Relaxed structures from a DFT study of these cases:
- benzoic acid adsorbed on amorphous Al2O3 with 7.2 OH per nm²
- the reaction PhCOOH → C7H5O2* + H* (by O-H scission; PhCOOH = benzoic acid) on amorphous Al2O3 with 7.2 OH per nm²
- the reaction OH* + PhCOOH → C7H5O2* + H2O (PhCOOH = benzoic acid) on amorphous Al2O3 with 7.2 OH per nm²

They can include metastable forms and reference structures, such as a clean host or a free molecule. Learned potentials proposed many of the starting structures, and made any amorphous part.

A slab (Al36C7H20O63), relaxed in r2SCAN+rVV10 with the first 52 atoms held:
126
Lattice="10.3634 0 0 -0.0736 10.699 0 0 0 32.5" pbc="T T F"
H 0.559 4.656 6
H 9.607 0.713 6.198
H 5.632 10.403 6.731
O 0.467 5.129 6.828
O 9.748 10.666 6.761
H 9.216 6.821 7.071
O 5.081 10.394 7.52
H 5.85 3.325 7.611
H 1.074 0.032 7.696
O 8.667 6.339 7.703
O 9.895 2.857 7.856
O 7.309 9.059 7.923
O 7.394 1.112 8.008
O 5.21 2.731 8.013
O 2.407 3.369 8.13
Al 9.449 4.684 8.081
Al 1.776 5.05 8.104
O 2.843 6.349 8.106
Al 8.641 10.293 8.097
O 1.708 0.529 8.281
Al 1.059 2.227 8.485
Al 5.694 1.061 8.626
O 7.882 4.029 8.639
O 9.609 8.793 8.656
Al 8.473 2.212 8.85
Al 5.698 9.097 8.78
Al 8.071 7.672 8.858
O 3.776 9.044 9.201
Al 3.864 3.176 9.336
O 0.419 4.942 9.326
O 9.387 0.712 9.424
Al 3.141 7.388 9.432
O 4.031 1.361 9.509
O 6.329 7.542 9.528
Al 2.936 10.63 9.5
O 5.972 10.427 9.972
Al 6.879 4.149 10.114
O 0.801 2.328 10.245
O 5.134 4.168 10.174
Al 10.305 8.272 10.16
O 1.593 7.613 10.329
O 9.011 7.104 10.36
O 7.605 2.534 10.503
O 2.728 4.054 10.619
Al 0.226 0.58 10.739
O 4.096 6.629 10.674
Al 0.954 4.024 10.782
O 1.936 10.629 10.955
O 7.274 5.504 11.122
Al 5.875 6.843 11.183
O 9.971 9.604 11.252
Al 4.009 4.947 11.604
Al 5.906 10.105 11.641
Al 8.88 5.944 11.715
O 10.052 4.553 11.95
Al 8.026 1.808 12.077
Al 1.995 7.273 12.085
O 9.753 1.319 12.23
O 6.385 8.431 12.201
O 4.4 10.531 12.487
O 6.906 0.541 12.574
O 2.478 5.65 12.565
O 5.235 5.97 12.619
O 4.515 3.55 12.744
O 0.279 7.453 12.674
Al 2.565 10.391 12.685
Al 10.098 9.145 12.902
O 2.757 8.533 13.063
O 7.65 3.096 13.183
O 2.323 1.432 13.326
O 8.626 5.981 13.516
O 0.899 10.231 13.528
Al 0.439 1.216 13.716
Al 6.022 3.35 13.738
Al 3.507 2.593 13.834
Al 9.657 4.409 13.802
Al 7.068 8.458 13.889
Al 5.352 0.23 14.023
O 8.815 8.711 13.999
Al 2.282 5.353 14.31
Al 5.15 6.125 14.326
O 0.288 2.925 14.358
Al 9.972 7.035 14.442
O 5.096 1.911 14.497
O 0.566 5.516 14.529
H 1.228 3.267 14.67
O 2.632 3.735 14.8
O 6.598 9.965 14.77
O 6.025 4.685 14.886
O 3.506 6.561 14.872
O 6.485 7.136 14.873
Al 2.87 8.329 14.934
O 3.867 10.013 14.898
O 9.509 0.896 15.014
O 1.011 8.055 15.179
O 8.662 4.148 15.304
Al 7.587 5.603 15.379
Al 8.077 10.595 15.572
Al 9.094 2.518 15.787
O 8.937 6.807 15.935
H 3.877 10.113 15.863
H 0.804 8.41 16.052
O 7.555 1.521 16.235
H 6.659 1.848 16.349
H 8.673 7.669 16.323
O 3.113 8.581 16.696
O 8.557 9.452 16.797
O 7.162 5.298 17.212
H 2.953 7.828 17.265
O 9.772 2.883 17.379
H 8.102 9.452 17.641
H 5.819 7.234 17.742
H 10.015 2.188 17.991
H 9.161 4.076 18.03
C 7.869 5.603 18.195
O 8.868 4.905 18.615
C 6.442 7.584 18.556
C 7.557 6.837 18.947
H 5.288 9.354 18.879
C 6.154 8.783 19.191
C 8.383 7.295 19.974
C 6.984 9.242 20.212
H 9.25 6.714 20.257
C 8.096 8.499 20.601
H 6.766 10.183 20.703
H 8.741 8.863 21.391

A slab (Al36C7H20O63), relaxed in r2SCAN+rVV10 with the first 52 atoms held:
126
Lattice="10.3634 0 0 -0.0736 10.699 0 0 0 32.5" pbc="T T F"
H 0.559 4.656 6
H 9.607 0.713 6.198
H 5.632 10.403 6.731
O 0.467 5.129 6.828
O 9.748 10.666 6.761
H 9.216 6.821 7.071
O 5.081 10.394 7.52
H 5.85 3.325 7.611
H 1.074 0.032 7.696
O 8.667 6.339 7.703
O 9.895 2.857 7.856
O 7.309 9.059 7.923
O 7.394 1.112 8.008
O 5.21 2.731 8.013
O 2.407 3.369 8.13
Al 9.449 4.684 8.081
Al 1.776 5.05 8.104
O 2.843 6.349 8.106
Al 8.641 10.293 8.097
O 1.708 0.529 8.281
Al 1.059 2.227 8.485
Al 5.694 1.061 8.626
O 7.882 4.029 8.639
O 9.609 8.793 8.656
Al 8.473 2.212 8.85
Al 5.698 9.097 8.78
Al 8.071 7.672 8.858
O 3.776 9.044 9.201
Al 3.864 3.176 9.336
O 0.419 4.942 9.326
O 9.387 0.712 9.424
Al 3.141 7.388 9.432
O 4.031 1.361 9.509
O 6.329 7.542 9.528
Al 2.936 10.63 9.5
O 5.972 10.427 9.972
Al 6.879 4.149 10.114
O 0.801 2.328 10.245
O 5.134 4.168 10.174
Al 10.305 8.272 10.16
O 1.593 7.613 10.329
O 9.011 7.104 10.36
O 7.605 2.534 10.503
O 2.728 4.054 10.619
Al 0.226 0.58 10.739
O 4.096 6.629 10.674
Al 0.954 4.024 10.782
O 1.936 10.629 10.955
O 7.274 5.504 11.122
Al 5.875 6.843 11.183
O 9.971 9.604 11.252
Al 4.009 4.947 11.604
Al 5.904 10.104 11.64
Al 8.88 5.943 11.714
O 10.051 4.547 11.955
Al 8.019 1.811 12.081
Al 1.992 7.271 12.082
O 9.749 1.325 12.222
O 6.382 8.429 12.196
O 4.4 10.528 12.482
O 6.898 0.543 12.579
O 2.474 5.649 12.568
O 5.239 5.971 12.617
O 0.28 7.452 12.675
Al 2.566 10.392 12.69
O 4.512 3.566 12.761
Al 10.094 9.143 12.9
O 2.753 8.53 13.055
O 7.644 3.095 13.194
O 2.302 1.442 13.315
O 8.623 5.982 13.513
O 0.896 10.227 13.531
Al 0.424 1.21 13.708
Al 3.492 2.597 13.826
Al 6.018 3.339 13.771
Al 9.633 4.41 13.809
Al 7.064 8.447 13.882
Al 5.355 0.237 14.019
O 8.808 8.691 13.983
Al 2.271 5.36 14.313
Al 5.154 6.118 14.321
O 0.264 2.914 14.397
Al 9.957 7.038 14.437
O 5.064 1.908 14.488
O 0.552 5.508 14.538
H 1.225 3.268 14.677
O 2.597 3.729 14.798
O 6.585 9.946 14.767
O 6.02 4.684 14.912
O 3.511 6.567 14.864
O 6.48 7.134 14.879
Al 2.846 8.326 14.921
O 3.827 10.029 14.868
O 9.462 0.881 14.967
O 1.007 8.04 15.174
O 8.638 4.152 15.317
Al 7.591 5.626 15.423
Al 8.05 10.588 15.581
Al 9.092 2.502 15.755
H 3.686 10.249 15.801
O 8.939 6.81 15.941
H 0.906 8.164 16.127
O 7.546 1.527 16.194
H 8.662 7.644 16.372
O 2.91 8.549 16.708
H 6.864 1.764 16.824
O 8.419 9.436 16.828
H 3.736 8.433 17.179
O 7.13 5.384 17.256
H 4.859 6.294 17.344
O 9.651 2.751 17.428
H 0.006 3.384 17.51
H 8.977 9.707 17.557
H 2.44 6.263 17.81
C 6.662 4.441 17.919
C 4.415 5.455 17.865
H 8.362 3.354 17.992
C 3.056 5.429 18.128
O 7.378 3.443 18.349
C 5.232 4.396 18.265
C 2.509 4.339 18.797
C 4.675 3.3 18.932
H 1.449 4.324 19.029
H 5.312 2.483 19.244
C 3.315 3.275 19.194
H 2.879 2.428 19.709

A slab (Al36C7H20O63), relaxed in r2SCAN+rVV10 with the first 52 atoms held:
126
Lattice="10.3634 0 0 -0.0736 10.699 0 0 0 32.5" pbc="T T F"
H 0.559 4.656 6
H 9.607 0.713 6.198
H 5.632 10.403 6.731
O 0.467 5.129 6.828
O 9.748 10.666 6.761
H 9.216 6.821 7.071
O 5.081 10.394 7.52
H 5.85 3.325 7.611
H 1.074 0.032 7.696
O 8.667 6.339 7.703
O 9.895 2.857 7.856
O 7.309 9.059 7.923
O 7.394 1.112 8.008
O 5.21 2.731 8.013
O 2.407 3.369 8.13
Al 9.449 4.684 8.081
Al 1.776 5.05 8.104
O 2.843 6.349 8.106
Al 8.641 10.293 8.097
O 1.708 0.529 8.281
Al 1.059 2.227 8.485
Al 5.694 1.061 8.626
O 7.882 4.029 8.639
O 9.609 8.793 8.656
Al 8.473 2.212 8.85
Al 5.698 9.097 8.78
Al 8.071 7.672 8.858
O 3.776 9.044 9.201
Al 3.864 3.176 9.336
O 0.419 4.942 9.326
O 9.387 0.712 9.424
Al 3.141 7.388 9.432
O 4.031 1.361 9.509
O 6.329 7.542 9.528
Al 2.936 10.63 9.5
O 5.972 10.427 9.972
Al 6.879 4.149 10.114
O 0.801 2.328 10.245
O 5.134 4.168 10.174
Al 10.305 8.272 10.16
O 1.593 7.613 10.329
O 9.011 7.104 10.36
O 7.605 2.534 10.503
O 2.728 4.054 10.619
Al 0.226 0.58 10.739
O 4.096 6.629 10.674
Al 0.954 4.024 10.782
O 1.936 10.629 10.955
O 7.274 5.504 11.122
Al 5.875 6.843 11.183
O 9.971 9.604 11.252
Al 4.009 4.947 11.604
Al 5.914 10.129 11.644
Al 8.888 5.93 11.699
O 10.069 4.561 11.965
Al 8.023 1.81 12.087
Al 1.982 7.277 12.076
O 9.748 1.325 12.208
O 6.361 8.436 12.177
O 4.405 10.545 12.477
O 6.967 0.503 12.569
O 2.457 5.645 12.558
O 5.233 5.967 12.615
O 0.279 7.459 12.697
Al 2.561 10.395 12.727
O 4.477 3.607 12.818
Al 10.079 9.164 12.905
O 2.762 8.506 13.059
O 2.26 1.481 13.241
O 7.592 3.094 13.193
O 8.623 5.951 13.506
O 0.89 10.237 13.54
Al 0.389 1.228 13.723
Al 3.467 2.56 13.786
Al 5.994 3.32 13.817
Al 9.707 4.375 13.835
Al 7.04 8.511 13.848
O 8.789 8.648 13.961
Al 5.219 0.202 14.084
Al 2.246 5.406 14.288
Al 5.124 6.139 14.315
O 0.173 2.889 14.39
O 5.008 1.901 14.493
Al 9.949 7.073 14.461
O 0.55 5.542 14.567
O 2.565 3.729 14.812
O 6.48 7.146 14.789
O 6.491 9.954 14.783
O 3.57 10.151 14.784
O 9.396 0.823 14.938
H 1.623 3.349 14.887
O 6.023 4.718 14.93
O 3.487 6.542 14.871
Al 2.834 8.368 14.929
Al 7.631 5.652 15.077
O 0.989 8.065 15.212
O 8.627 4.193 15.348
H 3.172 10.692 15.527
Al 7.939 10.671 15.608
Al 9.14 2.507 15.671
O 8.837 6.784 15.941
O 7.5 1.644 16.123
H 0.873 8.286 16.143
H 8.519 7.631 16.317
O 2.341 1.049 16.362
O 3.156 8.51 16.665
H 6.872 1.89 16.808
O 8.318 9.473 16.817
H 3.203 7.686 17.15
C 2.722 1.742 17.316
O 9.944 2.589 17.262
H 9.02 9.701 17.43
H 0.975 2.593 17.523
H 4.12 10.185 17.491
H 9.633 3.349 17.762
C 4.689 0.349 17.932
C 4.07 1.6 17.922
O 1.973 2.639 17.88
C 4.694 2.699 18.514
H 4.199 3.661 18.503
C 5.92 0.199 18.558
H 6.327 9.927 18.567
C 6.55 1.295 19.14
C 5.942 2.549 19.105
H 7.522 1.179 19.607
H 6.435 3.405 19.551

A slab (Al36C7H20O63), relaxed in r2SCAN+rVV10 with the first 52 atoms held:
126
Lattice="10.3634 0 0 -0.0736 10.699 0 0 0 32.5" pbc="T T F"
H 0.559 4.656 6
H 9.607 0.713 6.198
H 5.632 10.403 6.731
O 0.467 5.129 6.828
O 9.748 10.666 6.761
H 9.216 6.821 7.071
O 5.081 10.394 7.52
H 5.85 3.325 7.611
H 1.074 0.032 7.696
O 8.667 6.339 7.703
O 9.895 2.857 7.856
O 7.309 9.059 7.923
O 7.394 1.112 8.008
O 5.21 2.731 8.013
O 2.407 3.369 8.13
Al 9.449 4.684 8.081
Al 1.776 5.05 8.104
O 2.843 6.349 8.106
Al 8.641 10.293 8.097
O 1.708 0.529 8.281
Al 1.059 2.227 8.485
Al 5.694 1.061 8.626
O 7.882 4.029 8.639
O 9.609 8.793 8.656
Al 8.473 2.212 8.85
Al 5.698 9.097 8.78
Al 8.071 7.672 8.858
O 3.776 9.044 9.201
Al 3.864 3.176 9.336
O 0.419 4.942 9.326
O 9.387 0.712 9.424
Al 3.141 7.388 9.432
O 4.031 1.361 9.509
O 6.329 7.542 9.528
Al 2.936 10.63 9.5
O 5.972 10.427 9.972
Al 6.879 4.149 10.114
O 0.801 2.328 10.245
O 5.134 4.168 10.174
Al 10.305 8.272 10.16
O 1.593 7.613 10.329
O 9.011 7.104 10.36
O 7.605 2.534 10.503
O 2.728 4.054 10.619
Al 0.226 0.58 10.739
O 4.096 6.629 10.674
Al 0.954 4.024 10.782
O 1.936 10.629 10.955
O 7.274 5.504 11.122
Al 5.875 6.843 11.183
O 9.971 9.604 11.252
Al 4.009 4.947 11.604
Al 5.915 10.116 11.636
Al 8.888 5.934 11.704
O 10.06 4.552 11.965
Al 8.014 1.821 12.09
Al 1.974 7.261 12.075
O 9.745 1.341 12.201
O 6.381 8.438 12.188
O 4.404 10.526 12.453
O 6.917 0.535 12.578
O 2.466 5.647 12.565
O 5.229 5.976 12.622
O 0.258 7.435 12.679
Al 2.57 10.399 12.729
O 4.495 3.58 12.777
Al 10.082 9.139 12.9
O 2.733 8.511 13.048
O 7.607 3.126 13.173
O 2.278 1.462 13.289
O 8.609 5.937 13.517
O 0.872 10.23 13.55
Al 0.385 1.216 13.7
Al 3.465 2.602 13.833
Al 5.995 3.333 13.782
Al 9.679 4.377 13.825
Al 7.046 8.505 13.873
Al 5.284 0.236 14.019
O 8.799 8.642 13.975
Al 2.26 5.37 14.306
Al 5.116 6.143 14.324
O 0.295 2.919 14.372
O 5.043 1.909 14.483
O 0.546 5.539 14.548
Al 9.947 7.057 14.473
H 1.235 3.256 14.682
O 2.615 3.761 14.81
O 6.475 7.146 14.812
O 6.526 9.976 14.784
O 3.605 10.131 14.756
O 9.346 0.928 14.873
O 6.031 4.717 14.915
O 3.475 6.587 14.882
Al 2.828 8.37 14.906
Al 7.63 5.624 15.096
O 0.981 8.074 15.224
O 8.647 4.138 15.341
H 3.254 10.68 15.511
Al 7.979 10.68 15.618
Al 9.149 2.502 15.859
O 8.836 6.749 15.944
H 0.699 8.604 15.98
O 7.565 1.586 16.325
H 8.546 7.592 16.348
O 2.998 1.072 16.689
O 3.172 8.588 16.674
O 8.477 9.448 16.747
H 3.475 3.499 16.935
H 6.951 1.802 17.035
H 3.005 7.831 17.238
H 0.66 2.425 17.311
O 10.066 2.42 17.308
H 3.851 9.678 17.337
C 3.947 0.935 17.471
C 4.294 3.384 17.635
H 8.83 9.738 17.589
H 4.74 5.477 17.745
O 4.373 10.472 17.797
C 4.659 2.103 18.048
C 5.016 4.483 18.079
C 5.741 1.93 18.92
C 6.106 4.311 18.925
H 6.014 0.932 19.236
C 6.468 3.034 19.348
H 6.681 5.169 19.253
H 7.323 2.899 19.997

A slab (Al36C7H20O63), relaxed in r2SCAN+rVV10 with the first 52 atoms held:
126
Lattice="10.3634 0 0 -0.0736 10.699 0 0 0 32.5" pbc="T T F"
H 0.559 4.656 6
H 9.607 0.713 6.198
H 5.632 10.403 6.731
O 0.467 5.129 6.828
O 9.748 10.666 6.761
H 9.216 6.821 7.071
O 5.081 10.394 7.52
H 5.85 3.325 7.611
H 1.074 0.032 7.696
O 8.667 6.339 7.703
O 9.895 2.857 7.856
O 7.309 9.059 7.923
O 7.394 1.112 8.008
O 5.21 2.731 8.013
O 2.407 3.369 8.13
Al 9.449 4.684 8.081
Al 1.776 5.05 8.104
O 2.843 6.349 8.106
Al 8.641 10.293 8.097
O 1.708 0.529 8.281
Al 1.059 2.227 8.485
Al 5.694 1.061 8.626
O 7.882 4.029 8.639
O 9.609 8.793 8.656
Al 8.473 2.212 8.85
Al 5.698 9.097 8.78
Al 8.071 7.672 8.858
O 3.776 9.044 9.201
Al 3.864 3.176 9.336
O 0.419 4.942 9.326
O 9.387 0.712 9.424
Al 3.141 7.388 9.432
O 4.031 1.361 9.509
O 6.329 7.542 9.528
Al 2.936 10.63 9.5
O 5.972 10.427 9.972
Al 6.879 4.149 10.114
O 0.801 2.328 10.245
O 5.134 4.168 10.174
Al 10.305 8.272 10.16
O 1.593 7.613 10.329
O 9.011 7.104 10.36
O 7.605 2.534 10.503
O 2.728 4.054 10.619
Al 0.226 0.58 10.739
O 4.096 6.629 10.674
Al 0.954 4.024 10.782
O 1.936 10.629 10.955
O 7.274 5.504 11.122
Al 5.875 6.843 11.183
O 9.971 9.604 11.252
Al 4.009 4.947 11.604
Al 5.894 10.121 11.642
Al 8.891 5.942 11.703
O 10.042 4.546 11.94
Al 8.027 1.813 12.08
Al 1.988 7.255 12.084
O 9.75 1.315 12.225
O 6.379 8.452 12.199
O 4.398 10.53 12.508
O 6.898 0.554 12.573
O 2.477 5.641 12.58
O 5.233 5.971 12.618
O 0.256 7.409 12.646
O 4.533 3.549 12.747
Al 2.56 10.381 12.681
Al 10.102 9.112 12.895
O 2.734 8.528 13.06
O 7.663 3.116 13.182
O 2.325 1.408 13.33
O 8.595 5.93 13.513
O 0.889 10.212 13.525
Al 0.43 1.196 13.713
Al 3.512 2.578 13.815
Al 6.029 3.335 13.758
Al 9.649 4.358 13.787
Al 7.071 8.51 13.882
Al 5.36 0.228 14.049
O 8.822 8.623 13.97
O 0.296 2.916 14.311
Al 2.255 5.356 14.34
Al 5.127 6.144 14.322
O 5.095 1.911 14.499
O 0.531 5.501 14.511
Al 9.947 7.022 14.453
H 1.252 3.259 14.62
O 2.616 3.721 14.755
O 6.483 7.154 14.813
O 6.657 10.014 14.795
O 6.048 4.71 14.885
O 3.49 6.575 14.865
Al 2.839 8.329 14.938
O 3.924 9.957 14.921
O 9.511 0.899 15.015
Al 7.627 5.625 15.125
O 0.965 8.035 15.155
O 8.652 4.137 15.339
Al 8.085 10.658 15.672
Al 9.238 2.537 15.842
O 8.856 6.735 15.947
H 3.903 10.066 15.887
H 0.759 8.455 15.998
H 8.58 7.584 16.35
O 7.71 1.575 16.403
O 2.976 8.619 16.693
H 6.913 1.94 16.795
O 8.494 9.4 16.804
O 10.304 2.808 17.207
H 0.057 3.762 17.327
H 2.623 7.963 17.295
O 2.037 4.992 17.389
H 4.073 6.467 17.435
H 1.549 2.711 17.518
C 2.845 4.107 17.633
H 8.888 9.627 17.647
O 2.53 2.825 17.726
C 4.762 5.685 17.726
H 6.452 7.001 17.817
C 4.293 4.381 17.87
C 6.106 5.979 17.933
C 5.18 3.372 18.255
C 6.989 4.971 18.306
H 4.803 2.366 18.396
C 6.518 3.67 18.483
H 8.036 5.196 18.475
H 7.202 2.898 18.817

A slab (Al36C7H20O63), relaxed in r2SCAN+rVV10 with the first 52 atoms held:
126
Lattice="10.3634 0 0 -0.0736 10.699 0 0 0 32.5" pbc="T T F"
H 0.559 4.656 6
H 9.607 0.713 6.198
H 5.632 10.403 6.731
O 0.467 5.129 6.828
O 9.748 10.666 6.761
H 9.216 6.821 7.071
O 5.081 10.394 7.52
H 5.85 3.325 7.611
H 1.074 0.032 7.696
O 8.667 6.339 7.703
O 9.895 2.857 7.856
O 7.309 9.059 7.923
O 7.394 1.112 8.008
O 5.21 2.731 8.013
O 2.407 3.369 8.13
Al 9.449 4.684 8.081
Al 1.776 5.05 8.104
O 2.843 6.349 8.106
Al 8.641 10.293 8.097
O 1.708 0.529 8.281
Al 1.059 2.227 8.485
Al 5.694 1.061 8.626
O 7.882 4.029 8.639
O 9.609 8.793 8.656
Al 8.473 2.212 8.85
Al 5.698 9.097 8.78
Al 8.071 7.672 8.858
O 3.776 9.044 9.201
Al 3.864 3.176 9.336
O 0.419 4.942 9.326
O 9.387 0.712 9.424
Al 3.141 7.388 9.432
O 4.031 1.361 9.509
O 6.329 7.542 9.528
Al 2.936 10.63 9.5
O 5.972 10.427 9.972
Al 6.879 4.149 10.114
O 0.801 2.328 10.245
O 5.134 4.168 10.174
Al 10.305 8.272 10.16
O 1.593 7.613 10.329
O 9.011 7.104 10.36
O 7.605 2.534 10.503
O 2.728 4.054 10.619
Al 0.226 0.58 10.739
O 4.096 6.629 10.674
Al 0.954 4.024 10.782
O 1.936 10.629 10.955
O 7.274 5.504 11.122
Al 5.875 6.843 11.183
O 9.971 9.604 11.252
Al 4.009 4.947 11.604
Al 5.889 10.118 11.643
Al 8.886 5.934 11.727
O 10.064 4.558 11.96
Al 8.021 1.815 12.089
Al 2.003 7.276 12.073
O 9.737 1.309 12.203
O 6.375 8.448 12.204
O 4.39 10.543 12.501
O 6.878 0.559 12.584
O 2.481 5.651 12.566
O 5.232 5.981 12.614
O 0.293 7.439 12.665
Al 2.554 10.398 12.68
O 4.505 3.583 12.779
Al 10.103 9.144 12.902
O 2.765 8.53 13.054
O 7.651 3.114 13.193
O 2.308 1.44 13.3
O 0.901 10.238 13.521
O 8.629 5.94 13.551
Al 0.387 1.227 13.715
Al 3.522 2.547 13.785
Al 6.032 3.334 13.777
Al 9.66 4.351 13.844
Al 7.082 8.485 13.883
Al 5.374 0.227 14.036
O 8.831 8.612 13.962
Al 2.266 5.395 14.295
Al 5.168 6.14 14.316
O 0.215 2.89 14.364
Al 9.974 7.034 14.417
O 5.073 1.907 14.486
O 0.567 5.51 14.563
H 1.618 3.337 14.803
O 2.585 3.708 14.79
O 6.51 7.144 14.85
O 6.632 9.977 14.791
O 9.439 0.827 14.942
O 6.019 4.696 14.884
O 3.52 6.544 14.878
Al 2.874 8.333 14.917
O 3.905 9.982 14.909
O 1.028 8.041 15.149
Al 7.593 5.617 15.331
O 8.672 4.162 15.4
Al 8.043 10.649 15.675
Al 9.266 2.497 15.78
H 3.923 10.03 15.882
O 8.979 6.834 15.987
H 0.936 8.22 16.094
O 7.64 1.58 16.318
H 8.664 7.714 16.318
O 3.018 8.555 16.697
O 8.432 9.407 16.839
H 7.09 1.827 17.064
O 7.043 5.437 17.183
H 3.349 7.819 17.21
O 10.153 2.452 17.272
H 9.222 6.025 17.331
H 0.225 3.258 17.547
H 9.056 9.649 17.526
H 5.485 3.802 18.022
C 7.834 4.994 18.038
O 9.066 5.411 18.132
C 6.144 3.366 18.763
C 7.417 3.918 18.944
H 4.785 1.816 19.354
C 5.764 2.256 19.502
C 8.302 3.362 19.867
H 9.295 3.777 19.972
C 6.65 1.703 20.424
C 7.911 2.259 20.61
H 6.357 0.829 20.992
H 8.6 1.816 21.318

A slab (Al36H14O61), relaxed in r2SCAN+rVV10 with the first 52 atoms held:
111
Lattice="10.3634 0 0 -0.0736 10.699 0 0 0 32.5" pbc="T T F"
H 0.559 4.656 6
H 9.607 0.713 6.198
H 5.632 10.403 6.731
O 0.467 5.129 6.828
O 9.748 10.666 6.761
H 9.216 6.821 7.071
O 5.081 10.394 7.52
H 5.85 3.325 7.611
H 1.074 0.032 7.696
O 8.667 6.339 7.703
O 9.895 2.857 7.856
O 7.309 9.059 7.923
O 7.394 1.112 8.008
O 5.21 2.731 8.013
O 2.407 3.369 8.13
Al 9.449 4.684 8.081
Al 1.776 5.05 8.104
O 2.843 6.349 8.106
Al 8.641 10.293 8.097
O 1.708 0.529 8.281
Al 1.059 2.227 8.485
Al 5.694 1.061 8.626
O 7.882 4.029 8.639
O 9.609 8.793 8.656
Al 8.473 2.212 8.85
Al 5.698 9.097 8.78
Al 8.071 7.672 8.858
O 3.776 9.044 9.201
Al 3.864 3.176 9.336
O 0.419 4.942 9.326
O 9.387 0.712 9.424
Al 3.141 7.388 9.432
O 4.031 1.361 9.509
O 6.329 7.542 9.528
Al 2.936 10.63 9.5
O 5.972 10.427 9.972
Al 6.879 4.149 10.114
O 0.801 2.328 10.245
O 5.134 4.168 10.174
Al 10.305 8.272 10.16
O 1.593 7.613 10.329
O 9.011 7.104 10.36
O 7.605 2.534 10.503
O 2.728 4.054 10.619
Al 0.226 0.58 10.739
O 4.096 6.629 10.674
Al 0.954 4.024 10.782
O 1.936 10.629 10.955
O 7.274 5.504 11.122
Al 5.875 6.843 11.183
O 9.971 9.604 11.252
Al 4.009 4.947 11.604
Al 5.89 10.121 11.641
Al 8.891 5.934 11.701
O 10.054 4.548 11.951
Al 8.016 1.819 12.087
Al 1.986 7.266 12.085
O 9.744 1.327 12.215
O 6.375 8.448 12.192
O 4.39 10.533 12.497
O 6.891 0.554 12.575
O 2.478 5.65 12.572
O 5.235 5.971 12.622
O 0.262 7.425 12.663
Al 2.555 10.394 12.687
O 4.517 3.565 12.764
Al 10.094 9.126 12.899
O 2.734 8.533 13.064
O 7.632 3.125 13.175
O 2.315 1.425 13.324
O 8.611 5.93 13.51
O 0.882 10.226 13.53
Al 0.409 1.208 13.709
Al 3.496 2.59 13.831
Al 6.014 3.338 13.775
Al 9.677 4.363 13.81
Al 7.062 8.505 13.874
Al 5.346 0.236 14.038
O 8.814 8.635 13.974
O 0.308 2.918 14.334
Al 2.268 5.354 14.318
Al 5.127 6.142 14.327
O 5.078 1.914 14.5
O 0.549 5.516 14.527
Al 9.959 7.038 14.463
H 1.245 3.254 14.668
O 2.631 3.739 14.795
O 6.488 7.145 14.807
O 6.62 9.995 14.781
O 9.436 0.914 14.949
O 6.045 4.714 14.917
O 3.491 6.572 14.882
Al 2.844 8.337 14.936
O 3.888 9.99 14.904
Al 7.643 5.624 15.094
O 0.977 8.048 15.176
O 8.654 4.131 15.338
Al 8.057 10.645 15.638
Al 9.19 2.52 15.869
O 8.853 6.737 15.938
H 3.896 10.062 15.875
H 0.803 8.403 16.056
H 8.572 7.582 16.344
O 7.624 1.548 16.356
O 3.012 8.627 16.69
O 8.522 9.405 16.767
H 6.878 1.822 16.889
O 10.17 2.66 17.266
H 2.975 7.886 17.293
H 0.233 1.916 17.684
H 8.638 9.605 17.696
